Relaxed surfaces of Fe5Ni2 (R-3m)

Miller indices refer to the conventional cell with roughly a = 4.0 Å, c = 17.2 Å. A slab's termination, or an adsorbate's site, needn't be the most stable one. Unless it was free, the lattice is the bulk crystal's, which may come from another functional.

A (11-20) slab (30 Fe and 12 Ni atoms, net moment 96.7 μB), relaxed in r2SCAN:
42
Lattice="6.2029 0 0 -2.6254 6.4779 0 0 0 24.2287" pbc="T T F"
Fe 0 0 7.007
Fe 0.62 2.807 7.04
Fe 2.958 3.671 7.04
Fe 2.295 0.98 7.102
Fe 1.282 5.498 7.102
Ni 4.59 1.829 7.205
Ni -1.012 4.649 7.205
Fe 4.23 0.444 9.083
Ni 0.302 1.363 9.073
Fe 2.609 2.33 9.089
Fe -1.313 3.239 9.088
Fe 0.968 4.148 9.089
Ni 3.275 5.115 9.073
Fe -0.652 6.034 9.083
Fe 0 0 11.104
Fe 2.273 0.923 11.111
Ni 4.598 1.866 11.101
Fe 0.663 2.775 11.105
Fe 2.914 3.702 11.105
Ni -1.02 4.611 11.101
Fe 1.304 5.555 11.111
Fe 4.227 0.463 13.123
Ni 0.293 1.372 13.127
Fe 2.617 2.316 13.118
Fe -1.313 3.239 13.125
Fe 0.96 4.162 13.118
Ni 3.285 5.105 13.127
Fe -0.65 6.014 13.123
Fe 0 0 15.141
Fe 2.281 0.909 15.14
Fe 0.66 2.795 15.146
Fe 2.917 3.683 15.146
Fe 1.296 5.569 15.14
Ni 4.588 1.876 15.156
Ni -1.01 4.602 15.156
Ni 0.301 1.41 17.023
Ni 3.277 5.068 17.023
Fe 2.595 2.259 17.127
Fe 0.982 4.219 17.127
Fe 4.271 0.432 17.189
Fe -1.313 3.239 17.222
Fe -0.693 6.046 17.189

A (10-17) slab (30 Fe and 12 Ni atoms, net moment 96.6 μB), relaxed in r2SCAN:
42
Lattice="4.0355 0 0 -2.0177 9.9772 0 0 0 24.2639" pbc="T T F"
Fe 0 1.422 7.019
Fe 0 4.245 7.043
Fe 2.018 5.712 7.148
Fe 0 7.123 7.107
Fe 2.018 8.619 7.094
Ni 2.018 0.046 7.218
Ni 2.018 2.829 7.243
Fe 0 0.011 9.114
Fe 2.018 1.424 9.132
Ni 0 2.855 9.08
Fe 2.018 4.28 9.106
Ni 0 5.648 9.125
Fe 2.018 7.132 9.061
Fe 0 8.536 9.117
Fe 0 1.418 11.143
Fe 2.018 2.851 11.126
Fe 0 4.258 11.133
Ni 2.018 5.72 11.084
Fe 0 7.115 11.12
Fe 0 9.975 11.116
Ni 2.018 8.529 11.151
Fe 0 0.005 13.144
Fe 0 2.863 13.131
Fe 2.018 4.27 13.138
Fe 0 5.702 13.12
Fe 2.018 7.123 13.148
Ni 0 8.569 13.113
Ni 2.018 1.401 13.18
Ni 0 1.472 15.139
Fe 2.018 5.697 15.132
Fe 0 7.11 15.149
Fe 2.018 8.562 15.147
Fe 2.018 2.841 15.157
Ni 0 4.266 15.184
Fe 0 9.966 15.203
Ni 2.018 4.292 17.021
Ni 2.018 7.075 17.045
Fe 2.018 1.409 17.116
Fe 0 2.876 17.221
Fe 0 5.698 17.245
Fe 0 8.479 17.17
Fe 2.018 9.975 17.157

A (0001) slab (10 Fe and 4 Ni atoms, net moment 32.4 μB), relaxed in r2SCAN with the first 6 atoms held:
14
Lattice="4.0355 0 0 -2.0177 3.4948 0 0 0 24.8501" pbc="T T F"
Fe 0 2.33 10.366
Fe 2.018 1.165 11.16
Ni 0 0 12.031
Fe 0 2.33 12.819
Ni 2.018 1.165 13.606
Fe 0 0 14.478
Fe 0 0 7.212
Ni 0 2.33 7.989
Fe 2.018 1.165 8.61
Fe 0 0 9.531
Fe 0 2.33 15.267
Fe 2.018 1.165 16.157
Fe 0 0 16.946
Ni 0 2.33 17.568

A (10-14) slab (20 Fe and 8 Ni atoms, net moment 64.9 μB), relaxed in r2SCAN:
28
Lattice="4.0355 0 0 0 7.4001 0 0 0 24.6259" pbc="T T F"
Fe 0 4.163 7.235
Fe 2.018 5.642 7.472
Ni 0 6.898 7.994
Fe 2.018 0.856 8.155
Ni 0 2.148 8.732
Fe 2.018 3.534 8.806
Fe 0 4.91 9.426
Fe 2.018 6.305 9.793
Fe 0 0.258 10.21
Ni 2.018 1.669 10.507
Fe 0 2.997 10.988
Ni 2.018 4.326 11.305
Fe 0 5.75 11.743
Fe 2.018 7.108 12.117
Fe 0 1.09 12.508
Fe 2.018 2.448 12.883
Ni 0 3.872 13.321
Fe 2.018 5.201 13.638
Ni 0 6.529 14.119
Fe 2.018 0.54 14.416
Fe 0 1.893 14.833
Fe 2.018 3.288 15.2
Fe 0 4.664 15.82
Ni 2.018 6.05 15.894
Fe 0 7.343 16.471
Ni 2.018 1.3 16.632
Fe 0 2.556 17.153
Fe 2.018 4.035 17.391

A (01-18) slab (30 Fe and 12 Ni atoms, net moment 96.1 μB), relaxed in r2SCAN:
42
Lattice="4.0355 0 0 0 10.95 0 0 0 25.3824" pbc="T T F"
Fe 0 3.939 7.17
Ni 0 1.581 7.768
Fe 2.018 5.723 7.89
Fe 0 10.085 8.135
Fe 2.018 3.329 8.393
Ni 0 7.662 8.695
Fe 2.018 0.869 8.792
Fe 0 5.234 9.142
Ni 2.018 9.408 9.347
Fe 0 2.806 9.73
Fe 2.018 7.029 9.89
Fe 0 0.341 10.178
Ni 2.018 4.648 10.546
Fe 0 8.858 10.679
Fe 2.018 2.185 10.952
Ni 0 6.433 11.284
Fe 2.018 10.722 11.47
Fe 0 4.072 11.819
Fe 2.018 8.304 12.021
Ni 0 1.671 12.319
Fe 2.018 5.926 12.619
Fe 0 10.156 12.763
Ni 2.018 3.461 13.063
Fe 0 7.777 13.361
Fe 2.018 1.059 13.563
Fe 0 5.359 13.912
Ni 2.018 9.649 14.099
Fe 0 2.947 14.43
Fe 2.018 7.224 14.703
Ni 0 0.484 14.837
Fe 2.018 4.791 15.204
Fe 0 9.053 15.493
Fe 2.018 2.326 15.652
Ni 0 6.673 16.035
Fe 2.018 10.848 16.241
Fe 0 4.263 16.59
Ni 2.018 8.42 16.687
Fe 0 1.803 16.989
Fe 2.018 5.997 17.247
Fe 0 10.359 17.492
Ni 2.018 3.55 17.614
Fe 2.018 1.193 18.213

A (10-10) slab (45 Fe and 18 Ni atoms, net moment 145.4 μB), relaxed in r2SCAN:
63
Lattice="4.0355 0 0 0 17.246 0 0 0 23.4596" pbc="T T F"
Fe 0 7.241 7.1
Fe 0 14.624 7.129
Fe 0 17.072 7.122
Fe 0 2.403 7.187
Fe 0 9.736 7.159
Ni 0 4.816 7.301
Ni 0 12.216 7.291
Fe 2.018 5.778 8.119
Fe 2.018 8.238 8.149
Fe 2.018 13.17 8.132
Ni 2.018 0.798 8.205
Ni 2.018 10.69 8.238
Fe 2.018 15.618 8.17
Fe 2.018 3.294 8.259
Fe 0 1.646 9.397
Fe 0 4.072 9.448
Ni 0 6.541 9.417
Fe 0 9.03 9.388
Fe 0 11.471 9.424
Fe 0 13.946 9.411
Ni 0 16.456 9.411
Fe 2.018 0.003 10.549
Ni 2.018 4.969 10.544
Fe 2.018 7.404 10.543
Fe 2.018 14.794 10.546
Fe 2.018 2.447 10.583
Fe 2.018 9.836 10.55
Ni 2.018 12.297 10.581
Ni 0 0.783 11.721
Fe 0 3.296 11.746
Fe 0 5.749 11.73
Fe 0 8.201 11.714
Ni 0 10.714 11.738
Fe 0 13.16 11.734
Fe 0 15.584 11.725
Fe 2.018 1.661 12.909
Fe 2.018 4.093 12.916
Ni 2.018 6.528 12.915
Fe 2.018 9.051 12.877
Fe 2.018 11.494 12.911
Fe 2.018 13.949 12.914
Ni 2.018 16.447 12.878
Fe 0 0.027 14.035
Ni 0 4.956 14.042
Fe 0 7.425 14.011
Ni 0 12.288 14.048
Fe 0 14.797 14.049
Fe 0 2.467 14.071
Fe 0 9.851 14.063
Ni 2.018 0.807 15.221
Fe 2.018 8.203 15.201
Fe 2.018 3.259 15.311
Fe 2.018 5.719 15.341
Ni 2.018 10.699 15.255
Fe 2.018 13.126 15.29
Fe 2.018 15.574 15.327
Ni 0 6.681 16.158
Ni 0 16.527 16.168
Fe 0 1.761 16.301
Fe 0 9.094 16.273
Fe 0 11.671 16.337
Fe 0 14.119 16.331
Fe 0 4.257 16.359
